Relaxed structures from a DFT study of SiO adsorbed on Mo(110) precovered with 10.7 O per nm²

They can include metastable forms and reference structures, such as a clean host or a free molecule. Learned potentials proposed many of the starting structures, and made any amorphous part.

A slab (Mo64O13Si), relaxed in rev-vdW-DF2 with the first 32 atoms held:
78
Lattice="10.9074 0 0 -3.6358 10.2836 0 0 0 22.5" pbc="T T F"
Mo 0 0 6
Mo 2.727 0 6
Mo 5.454 0 6
Mo 8.181 0 6
Mo -0.909 2.571 6
Mo 1.818 2.571 6
Mo 4.545 2.571 6
Mo 7.272 2.571 6
Mo -1.818 5.142 6
Mo 0.909 5.142 6
Mo 3.636 5.142 6
Mo 6.363 5.142 6
Mo -2.727 7.713 6
Mo 0 7.713 6
Mo 2.727 7.713 6
Mo 5.454 7.713 6
Mo 0.909 1.285 8.226
Mo 3.636 1.285 8.226
Mo 6.363 1.285 8.226
Mo 9.089 1.285 8.226
Mo 0 3.856 8.226
Mo 2.727 3.856 8.226
Mo 5.454 3.856 8.226
Mo 8.181 3.856 8.226
Mo -0.909 6.427 8.226
Mo 1.818 6.427 8.226
Mo 4.545 6.427 8.226
Mo 7.272 6.427 8.226
Mo -1.818 8.998 8.226
Mo 0.909 8.998 8.226
Mo 3.636 8.998 8.226
Mo 6.363 8.998 8.226
Mo 3.64 5.132 10.441
Mo -0.045 7.71 10.436
Mo -0.823 2.579 10.47
Mo 1.898 2.565 10.473
Mo 4.616 2.556 10.464
Mo 7.35 2.577 10.468
Mo -1.808 5.136 10.464
Mo 0.926 5.147 10.478
Mo 6.368 5.13 10.451
Mo 2.697 7.718 10.486
Mo 5.419 7.72 10.482
Mo 8.127 7.712 10.459
Mo -3.581 10.272 10.453
Mo -0.875 10.255 10.46
Mo 1.864 10.257 10.468
Mo 4.601 10.261 10.504
Mo 1.325 1.265 12.671
Mo 4.052 1.294 12.673
Mo 6.782 1.326 12.674
Mo 9.53 1.284 12.684
Mo 0.163 3.774 12.737
Mo 2.881 3.792 12.732
Mo 5.602 3.798 12.716
Mo 4.459 6.295 12.662
Mo 7.177 6.326 12.655
Mo -0.995 6.353 12.66
Mo 1.695 6.37 12.672
Mo -2.178 8.859 12.722
Mo 0.565 8.922 12.68
Mo 8.348 3.806 12.759
Mo 5.987 8.911 12.822
Mo 3.229 8.969 12.859
O 8.164 0.153 13.742
O -0.862 10.208 13.652
O 1.846 10.218 13.684
O 7.294 10.211 13.684
O 1.506 2.846 13.932
O 4.223 2.862 13.923
O 6.955 2.889 13.935
O 9.683 2.863 13.94
O 0.343 5.474 13.885
O 3.02 5.483 13.881
O 5.806 5.462 13.895
O 4.587 7.923 13.858
O 8.519 5.524 14.093
Si -2.385 7.083 14.865

A slab (Mo64O13Si), relaxed in rev-vdW-DF2 with the first 32 atoms held:
78
Lattice="10.9074 0 0 -3.6358 10.2836 0 0 0 22.5" pbc="T T F"
Mo 0 0 6
Mo 2.727 0 6
Mo 5.454 0 6
Mo 8.181 0 6
Mo -0.909 2.571 6
Mo 1.818 2.571 6
Mo 4.545 2.571 6
Mo 7.272 2.571 6
Mo -1.818 5.142 6
Mo 0.909 5.142 6
Mo 3.636 5.142 6
Mo 6.363 5.142 6
Mo -2.727 7.713 6
Mo 0 7.713 6
Mo 2.727 7.713 6
Mo 5.454 7.713 6
Mo 0.909 1.285 8.226
Mo 3.636 1.285 8.226
Mo 6.363 1.285 8.226
Mo 9.089 1.285 8.226
Mo 0 3.856 8.226
Mo 2.727 3.856 8.226
Mo 5.454 3.856 8.226
Mo 8.181 3.856 8.226
Mo -0.909 6.427 8.226
Mo 1.818 6.427 8.226
Mo 4.545 6.427 8.226
Mo 7.272 6.427 8.226
Mo -1.818 8.998 8.226
Mo 0.909 8.998 8.226
Mo 3.636 8.998 8.226
Mo 6.363 8.998 8.226
Mo 9.964 2.603 10.441
Mo 9.062 5.174 10.437
Mo 2.69 0.034 10.503
Mo 5.433 0.018 10.491
Mo 8.154 0.004 10.457
Mo 10.889 0.025 10.48
Mo 1.786 2.595 10.498
Mo 4.52 2.598 10.472
Mo 7.234 2.592 10.47
Mo 0.894 5.154 10.453
Mo 3.617 5.156 10.454
Mo 6.344 5.151 10.453
Mo -0.012 7.728 10.477
Mo 2.704 7.722 10.471
Mo 5.441 7.711 10.482
Mo 8.159 7.731 10.466
Mo 8.964 1.267 12.632
Mo 8.105 3.834 12.646
Mo 4.515 6.493 12.65
Mo -0.926 6.569 12.634
Mo 6.205 1.325 12.714
Mo 3.514 1.353 12.735
Mo 2.619 3.897 12.662
Mo 5.324 3.925 12.736
Mo -0.145 3.991 12.681
Mo 7.284 6.421 12.738
Mo 1.835 6.46 12.736
Mo 6.291 9.034 12.712
Mo -1.904 9.085 12.728
Mo 0.831 9.074 12.739
Mo 3.558 9.057 12.716
Mo 0.665 1.388 12.801
O 2.154 2.294 13.871
O 4.93 2.306 13.909
O 1.3 4.818 13.865
O 6.796 4.785 13.865
O -2.226 7.381 13.887
O 0.472 7.407 13.873
O 3.234 7.377 13.898
O 5.918 7.363 13.862
O -3.216 10.001 13.919
O -0.5 10.006 13.915
O 2.256 9.99 13.916
O 4.979 9.975 13.888
O 8.013 2.338 14.162
Si 9.598 2.824 14.727

A slab (Mo64O13Si), relaxed in rev-vdW-DF2 with the first 32 atoms held:
78
Lattice="10.9074 0 0 -3.6358 10.2836 0 0 0 22.5" pbc="T T F"
Mo 0 0 6
Mo 2.727 0 6
Mo 5.454 0 6
Mo 8.181 0 6
Mo -0.909 2.571 6
Mo 1.818 2.571 6
Mo 4.545 2.571 6
Mo 7.272 2.571 6
Mo -1.818 5.142 6
Mo 0.909 5.142 6
Mo 3.636 5.142 6
Mo 6.363 5.142 6
Mo -2.727 7.713 6
Mo 0 7.713 6
Mo 2.727 7.713 6
Mo 5.454 7.713 6
Mo 0.909 1.285 8.226
Mo 3.636 1.285 8.226
Mo 6.363 1.285 8.226
Mo 9.089 1.285 8.226
Mo 0 3.856 8.226
Mo 2.727 3.856 8.226
Mo 5.454 3.856 8.226
Mo 8.181 3.856 8.226
Mo -0.909 6.427 8.226
Mo 1.818 6.427 8.226
Mo 4.545 6.427 8.226
Mo 7.272 6.427 8.226
Mo -1.818 8.998 8.226
Mo 0.909 8.998 8.226
Mo 3.636 8.998 8.226
Mo 6.363 8.998 8.226
Mo 7.357 2.578 10.447
Mo 3.639 5.144 10.446
Mo 6.373 5.127 10.421
Mo -3.59 10.273 10.446
Mo -0.833 2.579 10.468
Mo 1.887 2.569 10.463
Mo 4.615 2.573 10.46
Mo -1.791 5.137 10.452
Mo 0.914 5.138 10.454
Mo -0.027 7.716 10.486
Mo 2.703 7.725 10.534
Mo 5.411 7.721 10.465
Mo 8.125 7.705 10.456
Mo 1.869 10.25 10.508
Mo -0.88 10.264 10.464
Mo 4.601 10.264 10.502
Mo 7.172 6.351 12.546
Mo 1.284 1.284 12.659
Mo 4.019 1.324 12.656
Mo 6.77 1.331 12.658
Mo 9.505 1.299 12.68
Mo 0.143 3.799 12.735
Mo 2.847 3.812 12.727
Mo 5.577 3.79 12.662
Mo 8.293 3.847 12.747
Mo 1.718 6.318 12.69
Mo 4.547 6.284 12.671
Mo -1.01 6.362 12.669
Mo -2.177 8.903 12.696
Mo 5.938 8.918 12.819
Mo 0.489 8.97 12.828
Mo 3.18 9.007 12.966
O 5.437 0.134 13.731
O 8.129 0.138 13.745
O -0.896 10.246 13.677
O 7.258 10.206 13.671
O 1.483 2.856 13.929
O 4.231 2.921 13.902
O 6.898 2.943 13.914
O 9.64 2.893 13.922
O 0.293 5.475 13.906
O 3.127 5.458 13.877
O 1.774 7.926 13.927
O 4.603 7.891 13.872
O 8.438 5.554 14.066
Si 8.309 7.136 14.786

A slab (Mo64O13Si), relaxed in rev-vdW-DF2 with the first 32 atoms held:
78
Lattice="10.9074 0 0 -3.6358 10.2836 0 0 0 22.5" pbc="T T F"
Mo 0 0 6
Mo 2.727 0 6
Mo 5.454 0 6
Mo 8.181 0 6
Mo -0.909 2.571 6
Mo 1.818 2.571 6
Mo 4.545 2.571 6
Mo 7.272 2.571 6
Mo -1.818 5.142 6
Mo 0.909 5.142 6
Mo 3.636 5.142 6
Mo 6.363 5.142 6
Mo -2.727 7.713 6
Mo 0 7.713 6
Mo 2.727 7.713 6
Mo 5.454 7.713 6
Mo 0.909 1.285 8.226
Mo 3.636 1.285 8.226
Mo 6.363 1.285 8.226
Mo 9.089 1.285 8.226
Mo 0 3.856 8.226
Mo 2.727 3.856 8.226
Mo 5.454 3.856 8.226
Mo 8.181 3.856 8.226
Mo -0.909 6.427 8.226
Mo 1.818 6.427 8.226
Mo 4.545 6.427 8.226
Mo 7.272 6.427 8.226
Mo -1.818 8.998 8.226
Mo 0.909 8.998 8.226
Mo 3.636 8.998 8.226
Mo 6.363 8.998 8.226
Mo -2.704 7.684 10.426
Mo 0.035 7.702 10.446
Mo -0.903 10.274 10.445
Mo -0.865 2.546 10.495
Mo 1.848 2.548 10.496
Mo 4.561 2.56 10.458
Mo 7.3 2.557 10.496
Mo -1.792 5.114 10.46
Mo 0.935 5.125 10.474
Mo 3.642 5.139 10.477
Mo 6.368 5.124 10.454
Mo 2.753 7.699 10.458
Mo 5.469 7.707 10.479
Mo -3.603 10.252 10.493
Mo 1.845 10.274 10.452
Mo 4.595 10.255 10.497
Mo -0.92 6.343 12.647
Mo 7.285 6.32 12.631
Mo 1.003 8.997 12.556
Mo 1.053 1.189 12.744
Mo 9.252 1.217 12.74
Mo 3.803 1.258 12.713
Mo 6.487 1.274 12.655
Mo 0.079 3.773 12.748
Mo 2.823 3.801 12.722
Mo 5.531 3.811 12.712
Mo 8.273 3.756 12.714
Mo 1.8 6.402 12.738
Mo 4.573 6.369 12.716
Mo -1.684 8.893 12.671
Mo 3.67 8.995 12.748
Mo 6.521 8.826 12.777
O 2.538 0.146 13.857
O 10.559 0.224 13.895
O 7.76 0.342 13.88
O 1.426 2.832 13.9
O 4.159 2.845 13.913
O 6.845 2.86 13.888
O 9.573 2.866 13.929
O 0.396 5.468 13.885
O 3.139 5.465 13.891
O 5.914 5.456 13.886
O 5.015 8.037 13.888
O 2.166 8.109 13.872
O 8.595 5.755 14.164
Si -2.348 7.396 14.757

A slab (Mo64O13Si), relaxed in rev-vdW-DF2 with the first 32 atoms held:
78
Lattice="10.9074 0 0 -3.6358 10.2836 0 0 0 22.5" pbc="T T F"
Mo 0 0 6
Mo 2.727 0 6
Mo 5.454 0 6
Mo 8.181 0 6
Mo -0.909 2.571 6
Mo 1.818 2.571 6
Mo 4.545 2.571 6
Mo 7.272 2.571 6
Mo -1.818 5.142 6
Mo 0.909 5.142 6
Mo 3.636 5.142 6
Mo 6.363 5.142 6
Mo -2.727 7.713 6
Mo 0 7.713 6
Mo 2.727 7.713 6
Mo 5.454 7.713 6
Mo 0.909 1.285 8.226
Mo 3.636 1.285 8.226
Mo 6.363 1.285 8.226
Mo 9.089 1.285 8.226
Mo 0 3.856 8.226
Mo 2.727 3.856 8.226
Mo 5.454 3.856 8.226
Mo 8.181 3.856 8.226
Mo -0.909 6.427 8.226
Mo 1.818 6.427 8.226
Mo 4.545 6.427 8.226
Mo 7.272 6.427 8.226
Mo -1.818 8.998 8.226
Mo 0.909 8.998 8.226
Mo 3.636 8.998 8.226
Mo 6.363 8.998 8.226
Mo 7.347 2.591 10.448
Mo 6.368 5.132 10.444
Mo 5.42 7.704 10.445
Mo 8.154 7.706 10.443
Mo -3.59 10.247 10.445
Mo -0.833 2.545 10.499
Mo 1.882 2.552 10.47
Mo 4.61 2.574 10.457
Mo -1.803 5.134 10.458
Mo 0.915 5.125 10.458
Mo 3.628 5.136 10.459
Mo -0.027 7.72 10.494
Mo 2.702 7.731 10.522
Mo -0.865 10.259 10.459
Mo 1.868 10.27 10.478
Mo 4.589 10.261 10.474
Mo 4.035 1.334 12.649
Mo 7.189 6.319 12.644
Mo 9.41 1.191 12.662
Mo 1.312 1.261 12.652
Mo 6.773 1.396 12.671
Mo 0.143 3.761 12.746
Mo 2.867 3.806 12.738
Mo 5.584 3.83 12.717
Mo -0.989 6.322 12.65
Mo 1.724 6.328 12.7
Mo 4.485 6.314 12.67
Mo 6.113 8.809 12.696
Mo -2.14 8.862 12.713
Mo 8.356 3.815 12.75
Mo 0.561 8.969 12.842
Mo 3.286 9.09 12.883
O 5.545 0.138 13.714
O -0.848 10.2 13.671
O 7.234 10.245 13.658
O 4.672 8.055 13.84
O 1.497 2.84 13.925
O 9.652 2.777 13.898
O 4.223 2.893 13.927
O 6.953 2.924 13.936
O 0.318 5.443 13.9
O 3.078 5.463 13.904
O 5.826 5.487 13.908
O 1.86 7.955 13.89
O 8.528 5.541 14.101
Si -2.384 7.101 14.864

A slab (Mo64O12), relaxed in rev-vdW-DF2 with the first 32 atoms held:
76
Lattice="10.9074 0 0 -3.6358 10.2836 0 0 0 22.5" pbc="T T F"
Mo 0 0 6
Mo 2.727 0 6
Mo 5.454 0 6
Mo 8.181 0 6
Mo -0.909 2.571 6
Mo 1.818 2.571 6
Mo 4.545 2.571 6
Mo 7.272 2.571 6
Mo -1.818 5.142 6
Mo 0.909 5.142 6
Mo 3.636 5.142 6
Mo 6.363 5.142 6
Mo -2.727 7.713 6
Mo 0 7.713 6
Mo 2.727 7.713 6
Mo 5.454 7.713 6
Mo 0.909 1.285 8.226
Mo 3.636 1.285 8.226
Mo 6.363 1.285 8.226
Mo 9.089 1.285 8.226
Mo 0 3.856 8.226
Mo 2.727 3.856 8.226
Mo 5.454 3.856 8.226
Mo 8.181 3.856 8.226
Mo -0.909 6.427 8.226
Mo 1.818 6.427 8.226
Mo 4.545 6.427 8.226
Mo 7.272 6.427 8.226
Mo -1.818 8.998 8.226
Mo 0.909 8.998 8.226
Mo 3.636 8.998 8.226
Mo 6.363 8.998 8.226
Mo 8.187 7.687 10.406
Mo -0.903 10.271 10.446
Mo -0.857 2.541 10.494
Mo 1.846 2.552 10.495
Mo 4.56 2.572 10.459
Mo 7.296 2.561 10.484
Mo -1.786 5.124 10.456
Mo 0.946 5.119 10.47
Mo 3.642 5.143 10.488
Mo 6.375 5.138 10.467
Mo 0.014 7.697 10.469
Mo 2.75 7.693 10.472
Mo 5.467 7.698 10.478
Mo -3.6 10.252 10.483
Mo 1.837 10.269 10.46
Mo 4.591 10.253 10.495
Mo 7.351 6.307 12.641
Mo -0.924 6.395 12.583
Mo 0.966 9.005 12.575
Mo 9.261 1.188 12.732
Mo 3.815 1.286 12.701
Mo 6.488 1.264 12.658
Mo 8.245 3.742 12.665
Mo 2.811 3.822 12.736
Mo 5.523 3.814 12.723
Mo 4.598 6.367 12.736
Mo 6.502 8.837 12.703
Mo -1.739 8.897 12.654
Mo 3.665 8.984 12.748
Mo 1.078 1.221 12.757
Mo 0.035 3.815 12.753
Mo 1.819 6.431 12.753
O 2.613 0.065 13.826
O 10.593 0.202 13.866
O 7.754 0.334 13.879
O 1.395 2.861 13.905
O 4.15 2.855 13.923
O 6.856 2.859 13.873
O 9.536 2.874 13.902
O 0.323 5.526 13.866
O 3.148 5.484 13.909
O 6.019 5.46 13.885
O 5.055 8.028 13.876
O 2.169 8.134 13.889
